Relaxed structures: amorphous Si60B40 oxynitride with 48% N

A learned potential made each cell by melting and quenching, and DFT then relaxed it at 0 K.

A cell of the glass, with its volume free (B16N28O30Si24), relaxed in r2SCAN+rVV10:
98
Lattice="10.6369 0 0 0 10.6369 0 0 0 10.6369" pbc="T T T"
B 0.641 0.76 0.049
B 2.819 10.392 0.012
B 8.716 1.466 0.343
N 5.649 3.47 0.297
O 4.117 10.274 0.395
Si 7.347 3.891 0.494
O 1.939 0.655 0.563
N 10.137 1.307 0.791
N 9.402 7.008 0.782
Si 9.801 8.733 0.999
N 8.245 2.629 1.068
O 7.764 5.195 1.333
B 8.141 6.527 1.322
N 0.658 9.032 1.66
Si 4.904 3.08 1.801
O 7.189 7.339 1.882
O 6.192 9.793 1.905
Si 4.721 10.433 1.867
O 3.639 4.071 1.951
O 8.725 9.437 2.04
Si 9.608 2.436 2.062
O 1.492 5.432 2.134
O 10.562 3.709 2.237
N 4.745 1.427 2.281
O 3.87 6.759 2.3
Si 7.321 8.832 2.497
Si 3.03 5.401 2.625
B 0.525 4.756 2.814
O 3.881 9.5 2.897
N 5.952 3.147 3.205
Si 0.84 8.803 3.281
B 5.608 1.744 3.41
Si 3.649 7.996 3.392
O 8.988 2.016 3.522
O 2.099 7.852 3.77
N 10.201 7.863 4.002
N 0.322 5.085 4.242
N 7.334 8.684 4.206
B 6.3 3.946 4.329
O 5.857 0.856 4.399
N 3.075 5.248 4.383
O 5.807 5.225 4.478
O 1.063 10.003 4.48
N 4.633 7.616 4.753
Si 10.286 6.462 4.917
Si 8.873 8.418 4.929
Si 8.444 2.318 5.04
Si 4.503 5.924 5.109
Si 1.67 4.969 5.286
B 6.61 0.333 5.44
N 7.105 3.374 5.37
Si 6.059 8.399 5.36
N 8.824 6.784 5.68
N 7.893 0.857 5.762
O 9.719 3.004 5.767
N 9.515 9.587 5.99
Si 0.569 10.084 6.025
O 0.982 6.388 6.234
N 6.057 9.861 6.208
O 1.572 3.698 6.27
B 7.648 6.335 6.309
O 6.593 7.225 6.385
B 8.779 0.048 6.607
O 4.249 5.492 6.639
Si 0.372 2.624 6.677
B 6.879 3.887 6.745
N 0.616 0.965 6.75
N 7.433 5.128 7.092
N 1.45 9.093 7.392
Si 1.241 7.318 7.683
B 5.883 9.838 7.718
N 5.995 3.186 7.805
B 5.782 1.86 7.872
N 9.058 0.403 7.962
O 4.743 8.967 7.989
O 5.438 0.679 8.077
B 10.406 1.037 8.191
Si 4.021 5.758 8.221
N 2.851 7.024 8.24
N 10.522 2.638 8.311
Si 3.248 8.699 8.327
O 6.98 9.493 8.572
Si 7.198 5.651 8.702
O 0.146 7.173 8.817
B 1.331 9.949 8.784
O 3.666 4.28 8.929
N 5.539 5.783 9.048
B 10.359 3.713 9.114
O 8.305 6.729 9.063
Si 8.299 10.18 9.212
N 0.533 0.351 9.268
Si 5.272 4.06 9.356
N 2.471 9.561 9.531
O 7.523 4.277 9.554
N 10.246 4.796 9.805
Si 9.742 6.371 9.835
O 9.269 9.24 10.129
O 7.861 0.751 10.237

A cell of the glass, with its volume free (B16N28O30Si24), relaxed in r2SCAN+rVV10:
98
Lattice="10.173 0 0 0 10.173 0 0 0 10.173" pbc="T T T"
B 6.031 3.816 0.116
B 5.804 1.469 0.38
N 6.367 6.794 0.361
N 0.182 9.629 0.352
Si 3.711 9.448 0.507
Si 9.918 1.054 0.653
B 4.932 6.881 0.684
N 4.724 0.639 0.827
N 5.617 2.766 0.933
Si 9.738 8.105 0.877
N 1.47 4.702 1.157
Si 2.238 3.191 1.295
O 0.676 6.999 1.368
O 0.966 2.032 1.51
O 9.193 3.766 1.632
Si 6.928 7.534 1.822
B 0.911 5.77 1.947
O 8.989 1.267 2.009
N 8.474 8.191 1.987
N 4.541 6.45 2.068
N 3.083 9.017 2.116
Si 4.669 1.826 2.203
O 5.824 8.696 2.228
Si 9.834 2.578 2.584
N 3.145 2.726 2.62
Si 4.374 8.058 2.733
O 6.086 1.971 3.048
B 5.505 5.718 2.982
N 6.801 6.379 3.124
B 2.962 10.065 3.132
O 0.041 9.113 3.243
O 0.564 5.571 3.253
B 9.066 8.331 3.288
O 4.079 0.665 3.361
O 5.133 4.589 3.676
N 1.867 0.352 3.962
Si 2.254 2.064 4.003
N 0.534 2.706 4.049
B 7.638 6.553 4.291
B 0.702 9.702 4.295
O 4.392 8.15 4.356
Si 6.529 1.482 4.462
O 2.82 5.304 4.544
N 8.665 7.593 4.455
Si 1.258 5.583 4.699
O 6.414 10.059 4.689
O 7.964 2.156 4.846
Si 4.043 4.297 4.866
N 3.205 2.773 5.296
O 7.483 5.695 5.332
Si 5.169 9.203 5.323
B 0.233 3.2 5.449
O 1.065 7.022 5.352
O 5.621 2.235 5.586
O 0.226 9.37 5.552
O 0.539 4.5 5.697
Si 9.863 7.809 5.717
O 4.078 0.107 5.911
Si 4.214 1.714 6.227
N 4.886 5.056 6.215
O 6.005 8.206 6.342
Si 8.104 2.397 6.479
N 9.815 2.427 6.573
Si 6.601 5.197 6.551
B 4.209 6.104 6.8
N 7.38 3.784 7.149
O 7.4 1.126 7.217
O 9.44 7.185 7.163
N 3.672 7.123 7.363
B 6.141 8.632 7.631
N 4.561 1.894 7.923
O 1.944 2.085 7.86
O 0.339 0.135 8.016
Si 0.347 1.775 7.974
O 5.446 9.734 8
N 6.816 5.813 8.146
Si 6.082 1.017 8.18
B 7.269 4.477 8.425
Si 10.062 6.77 8.626
O 6.932 8.134 8.589
N 1.362 7.74 8.812
Si 3.145 1.68 8.923
Si 2.979 7.048 8.882
B 6.756 6.889 9.113
Si 1.187 9.439 9.097
N 0.039 5.092 9.292
N 2.675 5.372 9.284
N 2.675 0.064 9.491
N 9.75 2.221 9.52
O 6.763 1.162 9.628
B 3.639 4.345 9.619
O 4.987 4.608 9.695
O 9.062 7.428 9.723
N 7.433 4.004 9.769
B 1.38 5.035 9.885
N 3.049 3.02 10.004
Si 9.104 3.81 10.119
N 4.011 7.795 10.085

A cell of the glass, with its volume free (B16N28O30Si24), relaxed in r2SCAN+rVV10:
98
Lattice="10.4838 0 0 0 10.4838 0 0 0 10.4838" pbc="T T T"
N 1.113 4.975 0.02
B 4.276 5.297 0.042
Si 6.879 1.248 0.153
O 0.508 1.872 0.334
Si 10.442 8.567 0.378
N 5.609 5.043 0.632
O 3.398 6.156 0.586
O 1.353 7.765 0.561
O 0.202 10.093 0.559
B 1.17 0.623 0.779
O 8.316 1.675 0.77
Si 1.826 6.281 0.902
B 8.777 5.301 1.01
O 5.954 0.717 1.366
Si 7.745 7.872 1.396
Si 0.701 4.27 1.539
O 9.326 8.107 1.496
N 9.398 4.117 1.648
O 7.721 6.128 1.785
O 1.984 3.325 1.881
O 1.538 0.716 2.146
Si 8.722 2.542 2.113
Si 6.116 5.565 2.123
N 1.148 5.731 2.424
O 6.908 8.571 2.552
O 4.996 6.632 2.672
Si 5.789 1.515 2.767
O 4.394 2.367 2.816
B 0.883 1.488 3.035
N 7.173 2.6 2.989
N 9.886 1.718 3.085
Si 2.963 3.102 3.193
N 6.078 4.749 3.636
O 8.474 10.258 3.704
O 5.889 0.268 3.838
Si 7.008 9.556 3.84
N 3.221 4.677 3.9
B 9.054 0.976 4.045
N 1.819 2.113 4.016
Si 1.743 5.645 4.03
Si 4.64 5.677 3.993
B 6.632 3.504 4.06
O 2.158 7.144 4.551
B 2.478 1.263 4.902
O 1.97 0.033 5.218
O 0.714 5.004 5.16
O 6.816 8.663 5.184
O 8.758 1.52 5.263
N 4.426 6.7 5.348
O 3.685 1.752 5.404
N 6.422 3 5.397
B 3.202 7.465 5.385
O 9.6 6.831 5.955
Si 7.381 1.748 6.075
O 3.137 8.454 6.305
B 5.618 3.715 6.427
Si 10.179 5.353 6.383
B 4.645 5.87 6.484
O 8.983 4.251 6.641
Si 2.431 9.855 6.626
N 6.621 0.363 6.738
N 5.927 5.183 6.65
Si 7.049 9.234 6.706
B 3.909 1.792 6.761
B 8.785 7.506 6.808
N 8.781 8.972 6.985
N 4.53 3.114 7.175
O 3.579 5.391 7.224
N 3.405 0.617 7.476
B 6.974 5.596 7.59
N 7.657 2.137 7.717
N 7.911 6.724 7.712
N 1.217 9.82 7.82
O 0.328 5.56 7.897
O 6.08 8.589 7.87
B 3.987 4.283 7.973
B 7.013 0.885 8.064
Si 8.375 3.583 8.056
Si 9.994 9.59 8.137
O 1.348 2.024 8.436
Si 2.161 0.632 8.645
O 9.649 0.618 8.726
N 7.14 4.61 8.665
N 9.673 3.433 9.11
N 6.835 0.187 9.316
Si 10.438 1.947 9.304
N 4.278 4.437 9.344
Si 8.409 7.222 9.325
N 9.757 8.316 9.303
Si 10.386 4.969 9.368
Si 6.046 9.09 9.445
Si 5.928 4.083 9.727
O 6.175 2.581 10.118
N 4.553 9.153 10.149
N 9.074 5.855 10.224
N 2.473 0.318 10.303
N 7.145 7.963 10.289
B 3.542 9.938 10.345

A cell of the glass, with its volume free (B16N28O30Si24), relaxed in r2SCAN+rVV10:
98
Lattice="10.5981 0 0 0 10.5981 0 0 0 10.5981" pbc="T T T"
O 5.457 4.87 0.103
B 2.971 1.609 0.445
B 4.625 8.178 0.468
N 10.197 0.581 0.747
Si 0.425 2.14 0.668
N 8.289 4.796 0.769
O 10.106 6.74 0.976
Si 6.538 10.003 0.978
O 6.437 2.864 1.223
Si 6.613 4.471 1.16
N 3.902 1.463 1.302
O 8.072 9.761 1.35
O 4.118 8.457 1.723
Si 9.068 5.869 1.902
Si 9.366 10.379 2.111
O 0.387 2.631 2.202
B 4.448 9.595 2.433
O 5.757 10.056 2.377
O 6.272 5.2 2.53
B 3.817 1.268 2.708
O 9.925 8.963 2.733
N 7.99 6.898 2.882
O 9.925 5.16 3.097
N 3.565 10.448 3.132
O 0.986 0.42 3.301
N 9.093 0.962 3.415
B 6.943 5.982 3.433
Si 0.082 1.758 3.559
O 3.807 2.302 3.584
Si 8.953 8.094 3.752
Si 2.194 10.303 4.086
O 8.117 9.303 4.505
Si 10.495 5.58 4.592
O 1.471 5.139 4.676
O 1.794 8.838 4.661
Si 8.31 0.284 4.834
B 4.069 2.933 4.769
N 6.677 5.606 4.791
O 0.52 2.533 4.859
N 9.938 7.221 4.872
N 5.496 3.143 5.13
B 6.469 4.219 5.213
O 2.454 0.626 5.395
B 6.669 2.368 5.607
N 6.933 0.927 5.676
N 3.015 3.308 5.69
Si 1.229 3.801 5.739
O 3.727 7.542 5.776
O 6.45 7.745 5.812
N 7.561 3.454 5.909
B 7.012 6.489 5.901
O 9.558 0.473 5.964
N 10.164 4.608 5.973
N 4.89 10.005 5.96
Si 2.262 8.208 6.1
B 10.243 7.665 6.207
Si 5.042 8.334 6.315
B 5.93 0.235 6.532
Si 3.411 0.139 6.598
Si 8.679 4.425 6.728
N 0.94 7.361 6.8
N 7.843 5.978 6.907
O 9.35 8.45 6.909
B 2.858 2.745 6.972
B 9.858 0.615 7.199
O 2.554 9.459 7.176
N 3.69 1.607 7.489
N 1.59 3.237 7.538
N 5.743 0.415 8.031
N 5.106 8.181 8.035
B 1.386 6.884 8.088
O 2.731 6.845 8.163
B 4.89 1.597 8.29
B 8.284 5.916 8.279
O 4.805 5.414 8.39
Si 8.801 8.475 8.422
N 10.149 0.76 8.453
N 8.762 4.577 8.473
O 7.553 9.437 8.486
Si 4.223 6.906 8.744
Si 5.949 9.454 8.848
N 5.299 2.66 9.214
O 0.664 6.49 9.191
N 8.573 6.977 9.178
Si 1.571 3.276 9.25
Si 4.569 4.223 9.496
N 10.049 8.865 9.624
O 2.947 4.112 9.706
Si 10.2 10.484 9.823
O 8.087 2.536 9.886
Si 8.999 3.885 9.987
Si 10.064 7.18 10.039
N 0.05 3.44 10.186
N 1.846 1.812 10.282
Si 6.566 2.202 10.337
O 4.036 7.198 10.334
N 5.709 8.975 10.506
O 6.563 0.647 10.577
